Relaxed surfaces of Ba2CaSi4B2O14 (I-42m)

Miller indices refer to the conventional cell with roughly a = 11.0 Å, c = 10.3 Å. A slab's termination, or an adsorbate's site, needn't be the most stable one. Unless it was free, the lattice is the bulk crystal's, which may come from another functional.

A (101) slab (8 B, 8 Ba, 4 Ca, 56 O and 16 Si atoms), relaxed in r2SCAN:
92
Lattice="9.2972 0 0 -2.851 8.8493 0 0 0 30.2753" pbc="T T F"
O -2.204 8.145 8.14
O 7.346 0.139 8.444
Si 8.897 0.373 8.456
O 2.129 7.842 8.723
O 3.943 4.764 8.805
O 0.101 1.815 8.858
O -0.331 4.47 8.915
Ba 6.383 5.62 9.244
Ba 3.018 0.666 9.327
Ca 1.588 5.693 9.341
Si 3.423 8.263 9.513
Si -0.456 3.147 9.753
O 7.255 2.864 10.049
B 3.832 4.067 9.985
O 4.648 2.75 10.069
O 2.4 3.665 10.219
O 4.296 7.14 10.274
O -0.271 7.157 10.291
O 5.92 0.584 10.607
Si 5.962 2.218 10.835
O 0.304 3.039 11.174
O 4.417 4.871 11.181
B 1.782 3.179 11.418
B 3.922 6.216 11.422
O 2.463 6.257 11.588
O 2.298 1.797 11.7
Si -0.506 6.939 11.841
O -2.107 6.588 12.079
O 6.071 2.426 12.41
O 0.303 5.692 12.49
O 2.007 4.018 12.601
B 1.76 5.473 12.628
O 4.602 6.779 12.616
O -0.109 8.28 12.712
Si 2.393 0.982 13.101
Ca 4.288 3.661 13.28
Si 6.051 6.43 13.255
Ba -0.968 3.472 13.608
Ba 2.85 8.703 13.598
O 0.938 1.06 13.843
O 3.568 1.523 14.03
O 6.111 4.996 13.951
O 2.202 5.981 13.953
O 6.295 7.532 14.442
O 7.84 1.005 14.814
Si -0.051 0.254 14.879
Si 2.364 5.268 15.396
O 3.51 4.159 15.461
O 0.9 4.69 15.834
O 5.313 0.252 16.246
O 0.678 0.318 16.323
O 7.839 3.737 16.324
O 2.828 6.456 16.433
Ba 3.07 1.77 16.677
Ba 5.708 5.381 16.667
Ca 7.127 1.593 16.996
Si -0.075 4.12 17.021
Si 2.308 7.816 17.174
O 0.724 7.673 17.563
B -2.52 8.591 17.647
O 0.702 2.847 17.659
O 5.315 8.38 17.674
O -1.866 7.272 17.786
O 5.405 2.911 17.866
O -0.274 5.252 18.196
Si -0.43 6.884 18.434
O 3.112 7.976 18.575
O 0.861 0.652 18.688
B 0.374 2.027 18.854
B 4.586 7.908 18.857
O 8.24 2.087 19.094
O 4.906 6.459 19.101
Si 5.24 2.744 19.441
O 3.698 2.202 19.668
O 1.139 2.668 20.001
O -0.295 7.175 19.984
O 4.859 8.647 20.056
O 6.15 1.656 20.207
O 5.46 4.172 20.226
B 7.654 1.283 20.29
Si 5.242 5.769 20.522
Si 2.476 2.18 20.762
Ba 1.815 8.315 20.948
Ca -2.258 8.495 20.934
Ba -0.947 4.187 21.031
O 3.803 5.891 21.418
O 6.463 6.294 21.36
O 8.283 1.603 21.47
O 2.472 0.819 21.552
O 2.838 3.423 21.832
Si 2.584 4.971 21.819
O 1.238 5.638 22.135

A (110) slab (8 B, 8 Ba, 4 Ca, 56 O and 16 Si atoms), relaxed in r2SCAN with the first 42 atoms held:
92
Lattice="9.2972 0 0 -3.5952 8.574 0 0 0 31.2831" pbc="T T F"
Ba 2.857 4.296 12.471
Si 3.179 0.809 13.216
Si -0.483 3.244 13.216
O 1.755 0.041 13.268
O -0.64 1.634 13.268
Si 6.374 5.204 13.443
Si 2.334 7.89 13.443
O 7.363 3.903 13.584
O 0.752 8.3 13.584
O 3.258 2.106 14.14
O 0.682 3.818 14.14
O 4.983 4.78 14.095
O 2.481 6.443 14.095
O 6.764 0.477 14.203
O -2.176 6.422 14.203
O 5.323 8.005 14.191
B 8.221 0.716 14.349
B -2.519 7.858 14.349
O 8.468 1.373 15.642
Ca 1.455 2.188 15.642
Ba 5.485 2.522 15.642
Ba 0.205 6.034 15.642
Ca 4.247 6.386 15.642
O -2.009 8.34 15.642
B 8.221 0.716 16.934
B -2.519 7.858 16.934
O 6.764 0.477 17.08
O 3.258 2.106 17.144
O 0.682 3.818 17.144
O -2.176 6.422 17.08
O 5.323 8.005 17.092
O 4.983 4.78 17.188
O 2.481 6.443 17.188
O 7.363 3.903 17.699
O 0.752 8.3 17.699
Si 6.374 5.204 17.84
Si 2.334 7.89 17.84
O 1.755 0.041 18.015
O -0.64 1.634 18.015
Si 3.179 0.809 18.067
Si -0.483 3.244 18.067
Ba 2.857 4.296 18.812
O 1.762 5.938 7.946
Ba -0.693 6.749 8.155
Ca 3.98 6.047 8.334
O 2.6 3.901 8.922
B 1.656 5.093 9.061
O 6.191 6.053 9.161
O 4.072 2.084 9.306
O 0.283 4.65 9.309
B 3.732 3.393 9.429
O 3.667 7.826 9.448
O 2.196 0.105 9.56
O -0.161 1.987 9.641
O 1.04 8.205 9.951
Si 3.501 0.788 10.12
Si -0.447 3.428 10.132
O 7.24 3.791 10.094
O 4.606 4.265 10.099
Si 6.128 4.916 10.289
O 2.162 5.836 10.327
Si 2.419 7.46 10.355
Ba 5.705 8.555 11.02
O 3.377 1.33 11.663
O -0.003 3.671 11.709
O 6.149 5.531 11.817
O 2.805 7.868 11.885
O 6.142 5.616 19.394
O 2.767 7.82 19.422
O 3.307 1.402 19.582
O -0.083 3.529 19.662
Ba -0.022 0.179 20.323
Si 6.075 5.397 21.018
Si 2.393 7.942 21.018
Si 3.431 0.926 21.14
Si -0.356 4.006 21.214
O 0.804 8.207 21.189
O 4.905 4.292 21.271
O 7.405 4.471 21.398
O 0.591 5.328 21.438
O 2.54 4.059 21.642
B 1.944 5.302 21.623
O 2.684 6.431 21.603
O 6.905 0.466 21.696
O 2.012 0.722 21.821
O 5.967 6.753 21.76
O 4.117 2.157 21.93
B 3.957 3.737 22.197
O -0.113 2.867 22.313
Ba 6.456 2.532 23.016
Ca 1.961 2.454 23.159
O 3.994 3.807 23.558

A (001) slab (8 B, 8 Ba, 4 Ca, 56 O and 16 Si atoms), relaxed in r2SCAN with the first 37 atoms held:
92
Lattice="10.9482 0 0 0 10.9482 0 0 0 26.7698" pbc="T T F"
Ca 0 0 11.212
Si 5.314 2.204 11.298
Si 2.204 5.314 11.298
Si 8.744 5.635 11.298
Si 5.635 8.744 11.298
O 6.686 1.352 11.553
O 9.596 4.262 11.553
O 1.352 6.686 11.553
O 4.262 9.596 11.553
O 2.155 0.031 12.141
O 0.031 2.155 12.141
O 10.917 8.793 12.141
O 8.793 10.917 12.141
O 4.813 2.779 12.726
O 2.779 4.813 12.726
O 8.17 6.136 12.726
O 6.136 8.17 12.726
O 6.5 4.448 13.048
O 4.448 6.5 13.048
Ba 2.242 2.242 13.721
Ba 8.706 2.242 13.743
B 5.474 3.646 13.732
B 3.646 5.474 13.732
B 7.302 5.474 13.732
B 5.474 7.302 13.732
Ba 2.242 8.706 13.743
Ba 8.706 8.706 13.721
O 4.448 4.448 14.416
O 6.5 6.5 14.416
O 6.136 2.779 14.738
O 8.17 4.813 14.738
O 2.779 6.136 14.738
O 4.813 8.17 14.738
O 8.793 0.031 15.323
O 10.917 2.155 15.323
O 0.031 8.793 15.323
O 2.155 10.917 15.323
O 9.888 1.06 7.947
O 1.06 9.888 7.947
B 9.287 0.156 8.842
B 10.792 1.661 8.842
B 0.156 9.287 8.842
B 1.661 10.792 8.842
Ba 7.666 3.282 8.986
Ba 3.282 7.666 8.986
O 1.062 1.062 9.142
O 9.886 9.886 9.142
O 8.21 0.578 9.56
O 10.371 2.738 9.56
O 0.578 8.21 9.56
O 2.738 10.371 9.56
O 5.592 3.297 10.166
O 7.651 5.356 10.166
O 3.297 5.592 10.166
O 5.356 7.651 10.166
O 4.181 1.181 10.731
O 1.181 4.181 10.731
O 9.767 6.767 10.731
O 6.767 9.767 10.731
Si 7.619 0.116 11.101
Si 10.832 3.329 11.101
Si 0.116 7.619 11.101
Si 3.329 10.832 11.101
Ca 5.474 5.474 11.211
O 4.152 1.458 15.789
O 1.458 4.152 15.789
O 9.491 6.796 15.789
O 6.796 9.491 15.789
Si 5.583 2.192 16.168
Si 8.757 5.365 16.168
Si 2.192 5.583 16.168
Si 5.365 8.757 16.168
Ca 0 0 16.516
Si 3.279 0.197 16.453
Si 0.197 3.279 16.453
Si 10.751 7.669 16.453
Si 7.669 10.751 16.453
O 6.676 1.078 16.578
O 9.871 4.273 16.578
Ca 5.474 5.474 16.583
O 1.078 6.676 16.578
O 4.273 9.871 16.578
O 5.331 3.276 17.287
O 3.276 5.331 17.287
O 7.672 5.618 17.287
O 5.618 7.672 17.287
O 2.639 0.599 17.846
O 0.599 2.639 17.846
O 10.349 8.309 17.846
O 8.309 10.349 17.846
Ba 3.017 3.017 18.502
Ba 7.932 7.932 18.502

A (103) slab (16 B, 16 Ba, 8 Ca, 112 O and 32 Si atoms), relaxed in r2SCAN with the first 92 atoms held:
184
Lattice="10.9482 0 0 -5.4741 17.2105 0 0 0 30.6516" pbc="T T F"
O 9.596 1.875 12.13
O 6.136 5.954 12.179
Si -0.16 0.768 12.344
O -2.779 13.8 12.53
Si 2.204 2.802 12.688
Ba -2.242 11.049 12.711
Ba 2.242 11.043 12.732
O 4.448 13.356 12.729
O 1.212 1.505 12.842
Si 8.744 3.108 12.784
Ca 5.474 2.897 12.921
O 1.352 4.188 12.855
O -0.031 6.374 12.924
O 2.779 15.062 12.926
B 5.474 12.386 13.141
O 5.505 0.562 13.163
O -4.448 15.314 13.343
O 4.813 17.003 13.535
O -2.155 8.401 13.559
O 2.155 8.461 13.578
O -1.212 4.085 13.651
Si 0.16 4.975 13.662
Si 5.635 6.075 13.714
O 4.262 6.965 13.725
B -3.646 14.13 13.688
B 3.646 14.13 13.688
O 3.319 2.649 13.817
O 7.63 2.589 13.798
O 4.813 11.257 13.842
O 6.5 12.947 14.034
O 0.031 10.488 14.214
B 5.474 15.875 14.235
O 5.443 4.676 14.452
O 6.826 6.862 14.522
Ca 0 8.153 14.456
O 6.686 9.545 14.534
O 2.779 13.198 14.45
Ba 7.716 0.007 14.645
Si 3.27 7.942 14.593
O 4.448 14.904 14.648
Ba 3.232 0.001 14.665
Si 7.678 8.248 14.689
O -2.779 14.461 14.846
Si 5.314 10.282 15.033
O 0.662 5.096 15.197
O 4.122 9.175 15.247
O -1.352 12.322 15.405
O -4.813 16.401 15.454
Si -0.16 11.215 15.619
O 2.695 7.036 15.806
Ba 3.232 4.286 15.986
Ba 7.716 4.279 16.007
O -1.026 6.592 16.004
Si 2.204 13.249 15.963
O 1.212 11.952 16.117
Si -2.204 13.555 16.059
O 1.352 14.635 16.13
O 8.253 8.299 16.201
Ca 5.474 13.344 16.196
O -0.031 16.821 16.199
B 0 5.622 16.416
O 5.505 11.009 16.438
O 1.026 8.55 16.618
O 3.319 1.637 16.835
O -0.662 10.24 16.81
O 7.63 1.697 16.853
O -1.212 14.532 16.926
Si 0.16 15.422 16.938
O 9.736 0.201 17.001
B -1.828 7.367 16.963
B 1.828 7.367 16.963
Si 5.635 16.522 16.989
O -0.662 4.494 17.117
O -3.319 13.036 17.073
O 3.319 13.096 17.092
O 1.026 6.183 17.309
O 5.505 3.724 17.489
B 0 9.111 17.51
Ca 5.474 1.389 17.731
O 8.253 6.434 17.725
O 5.443 15.123 17.728
O 1.352 0.098 17.797
O 1.212 2.781 17.81
Si 8.744 1.178 17.868
O -1.026 8.141 17.923
Ba 3.232 10.447 17.941
Ba -3.232 10.454 17.92
Si 2.204 1.484 17.964
O 2.695 7.697 18.121
Si -0.16 3.518 18.308
O 9.596 2.411 18.522
O 0.662 15.542 18.472
O 3.239 10.93 8.035
O -1.877 9.939 8.157
Ba 2.866 13.308 8.3
O 3.97 8.419 8.62
O 6.801 8.611 8.919
O 0.621 12.517 8.965
Si -2.997 9.843 9.237
Si 3.349 9.876 9.163
O 4.48 2.942 9.51
Si 5.34 8.386 9.49
Ca -0.074 9.834 9.507
O 7.042 11.213 9.458
Ba 2.247 0.275 9.777
O 4.862 12.733 9.823
B 5.376 2.11 10.146
O 6.542 4.985 10.079
O 0.046 7.702 10.159
O 4.887 9.967 10.181
O 5.175 7.015 10.325
O 2.247 9.703 10.291
Si 5.74 11.533 10.344
O -3.388 15.12 10.269
O 3.278 15.131 10.255
O 4.991 0.86 10.513
B 3.844 3.66 10.543
Si 0.19 12.783 10.461
O -1.028 13.89 10.579
O 6.535 2.627 10.695
B 7.108 3.932 10.691
O -2.416 9.48 10.7
B 5.579 5.774 10.875
O 0.165 0.034 10.97
O 4.275 4.813 11.066
Ca 5.367 14.74 11.067
O 2.85 2.878 11.161
Ba -1.996 7.049 11.201
Ba 2.019 7.127 11.178
O -0.123 11.446 11.285
O 1.465 13.485 11.293
Si -2.236 14.662 11.279
O 1.064 16.111 11.314
Si 2.213 14.928 11.407
O 8.188 4.027 11.519
O -1.589 16.157 11.829
Si -0.171 16.975 11.782
O 6.115 11.784 11.909
O 0.641 9.713 18.743
O 3.885 5.34 18.822
Si 5.304 4.522 18.87
O 8.188 0.26 19.133
Si 7.687 6.569 19.245
O 6.539 5.386 19.338
Si 3.238 6.834 19.372
O 6.939 8.012 19.359
O 5.351 10.051 19.366
O 2.85 1.409 19.491
Ba -3.455 14.37 19.473
Ba 3.478 14.448 19.451
Ca -0.107 6.757 19.585
O -1.199 16.684 19.586
O 0.165 4.252 19.681
B 0.105 15.723 19.777
B 7.108 0.354 19.96
O 6.535 1.659 19.957
O 3.058 12.017 19.952
B 3.844 0.627 20.109
O 4.991 3.427 20.139
O 4.446 7.607 20.073
Si 5.664 8.713 20.19
Si 0.266 9.964 20.308
O -0.299 14.482 20.326
O 2.087 6.377 20.382
O 8.752 6.366 20.397
O -3.227 11.794 20.361
B 5.376 2.176 20.505
O -0.587 11.53 20.47
O 5.52 13.795 20.492
O 1.068 16.512 20.572
O -0.612 8.764 20.829
Ba 2.247 4.011 20.874
O 4.48 1.344 21.142
Ca 5.4 11.663 21.144
O 1.568 10.283 21.193
Si -0.134 13.111 21.162
Si 2.477 11.654 21.415
Si -2.125 11.621 21.488
O 6.095 8.979 21.687
O 1.327 12.886 21.732
O -1.504 13.078 22.032
Ba 8.341 8.189 22.351
O 3.598 11.558 22.495
O -2.235 10.567 22.617
